Relaxed structures: P-3m1 ZrTe2(0001) on Fm-3m CaO(100)

5 cells of ZrTe2(0001) on 6 of CaO(100), with [1-100] along [011]; the film is strained by +2.0% and −1.9% in the plane and −0.1% along its normal. The learned potential PET-MAD placed the film on the substrate, for up to three pairs of terminations. DFT then relaxed up to 6 Å on each side of the interface, with the rest of the substrate held and the rest of the film rigid, and the same atoms of each slab alone.

The interface (48 Ca, 48 O, 20 Te and 10 Zr atoms), relaxed in r2SCAN+rVV10:
126
Lattice="-6.7783 0 0 -3.3892 -10.1675 0 0 0 44.8" pbc="T T F"
Ca -8.472 -8.476 7.222
Ca -5.083 -8.476 7.222
Ca -8.472 -5.087 7.222
Ca -5.083 -5.087 7.222
Ca -5.083 -1.698 7.222
Ca -1.694 -1.698 7.222
O -6.779 -6.781 7.253
O -3.39 -6.781 7.253
O -6.779 -3.392 7.253
O -3.39 -3.392 7.253
O -3.39 -0.003 7.253
O -0.001 -0.003 7.253
O -8.474 -8.473 9.598
O -5.085 -8.473 9.598
Ca -6.778 -6.779 9.588
Ca -3.389 -6.779 9.588
O -5.085 -5.084 9.598
O -1.695 -5.084 9.598
Ca -6.778 -3.39 9.588
Ca -3.389 -3.39 9.588
O -5.085 -1.695 9.598
O -1.695 -1.695 9.598
Ca -6.778 -0.001 9.588
Ca -3.389 -0.001 9.588
Ca -8.473 -8.473 11.98
Ca -5.084 -8.473 11.98
O -6.778 -6.778 11.98
O -3.389 -6.778 11.98
Ca -5.084 -5.084 11.98
Ca -1.695 -5.084 11.98
O -6.778 -3.389 11.98
O -3.389 -3.389 11.98
Ca -5.084 -1.695 11.98
Ca -1.695 -1.695 11.98
O -3.389 0 11.98
O 0 0 11.98
O -8.473 -8.473 14.376
O -5.084 -8.473 14.376
Ca -6.778 -6.778 14.376
Ca -3.389 -6.778 14.376
O -5.084 -5.084 14.376
O -1.695 -5.084 14.376
Ca -6.778 -3.389 14.376
Ca -3.389 -3.389 14.376
O -5.084 -1.695 14.376
O -1.695 -1.695 14.376
Ca -3.389 0 14.376
Ca 0 0 14.376
Ca -8.473 -8.473 16.773
Ca -5.084 -8.473 16.773
O -6.778 -6.778 16.773
O -3.389 -6.778 16.773
Ca -5.084 -5.084 16.773
Ca -1.695 -5.084 16.773
O -6.778 -3.389 16.773
O -3.389 -3.389 16.773
Ca -5.084 -1.695 16.773
Ca -1.695 -1.695 16.773
O -3.389 0 16.773
O 0 0 16.773
O -8.473 -8.473 19.169
O -5.084 -8.473 19.169
Ca -6.778 -6.778 19.169
Ca -3.389 -6.778 19.169
O -5.084 -5.084 19.169
O -1.695 -5.084 19.169
Ca -6.778 -3.389 19.169
Ca -3.389 -3.389 19.169
O -5.084 -1.695 19.169
O -1.695 -1.695 19.169
Ca -3.389 0 19.169
Ca 0 0 19.169
Ca -8.479 -8.473 21.56
Ca -5.084 -8.473 21.56
O -6.781 -6.779 21.566
O -3.393 -6.777 21.57
Ca -5.087 -5.083 21.561
Ca -1.697 -5.084 21.561
O -6.782 -3.39 21.571
O -3.392 -3.388 21.565
Ca -5.089 -1.694 21.56
Ca -1.694 -1.695 21.56
O -3.391 0 21.562
O -0.004 0 21.573
O -8.479 -8.475 23.884
O -5.089 -8.472 23.889
Ca -6.784 -6.783 23.932
Ca -3.395 -6.774 23.946
O -5.089 -5.081 23.887
O -1.7 -5.086 23.888
Ca -6.783 -3.393 23.947
Ca -3.395 -3.384 23.931
O -5.089 -1.693 23.884
O -1.7 -1.695 23.889
Ca -3.395 0 23.923
Ca -0.005 0 23.952
Te -3.312 -8.113 27.247
Te -6.701 -2.006 27.247
Te -6.709 -10.143 27.269
Te -6.705 -6.07 27.261
Te -3.317 -4.049 27.262
Zr -4.415 -10.143 29.022
Zr -7.811 -8.103 29.043
Zr -4.418 -6.084 29.032
Zr -7.807 -4.033 29.031
Zr -4.421 -2.013 29.044
Te -8.916 -10.14 30.796
Te -5.524 -8.113 30.795
Te -2.137 -6.065 30.796
Te -5.525 -4.049 30.796
Te -2.135 -2.001 30.795
Te -6.625 -10.141 33.988
Te -3.236 -8.108 33.988
Te -6.625 -6.074 33.988
Te -3.236 -4.041 33.988
Te -6.625 -2.007 33.988
Zr -4.349 -10.156 35.749
Zr -7.738 -8.122 35.749
Zr -4.349 -6.089 35.749
Zr -7.738 -4.055 35.749
Zr -4.349 -2.022 35.749
Te -8.843 -10.147 37.517
Te -5.454 -8.113 37.517
Te -2.065 -6.08 37.517
Te -5.454 -4.046 37.517
Te -2.065 -2.013 37.517

The strained slab of P-3m1 ZrTe2(0001) alone (20 Te and 10 Zr atoms), relaxed in r2SCAN+rVV10:
30
Lattice="-6.7783 0 0 -3.3892 -10.1675 0 0 0 24" pbc="T T F"
Te -6.721 -10.142 6.843
Te -3.331 -8.108 6.843
Te -6.723 -6.074 6.843
Te -3.332 -4.041 6.843
Te -6.721 -2.009 6.843
Zr -4.431 -10.15 8.608
Zr -7.821 -8.118 8.61
Zr -4.433 -6.083 8.608
Zr -7.821 -4.051 8.611
Zr -4.431 -2.017 8.61
Te -8.935 -10.141 10.373
Te -5.544 -8.107 10.372
Te -2.156 -6.074 10.371
Te -5.545 -4.04 10.373
Te -2.156 -2.006 10.373
Te -6.631 -10.137 13.628
Te -3.242 -8.103 13.628
Te -6.631 -6.07 13.628
Te -3.242 -4.036 13.628
Te -6.631 -2.003 13.628
Zr -4.355 -10.151 15.389
Zr -7.744 -8.118 15.389
Zr -4.355 -6.084 15.389
Zr -7.744 -4.051 15.389
Zr -4.355 -2.017 15.389
Te -8.85 -10.142 17.157
Te -5.461 -8.109 17.157
Te -2.071 -6.075 17.157
Te -5.46 -4.042 17.157
Te -2.071 -2.008 17.157
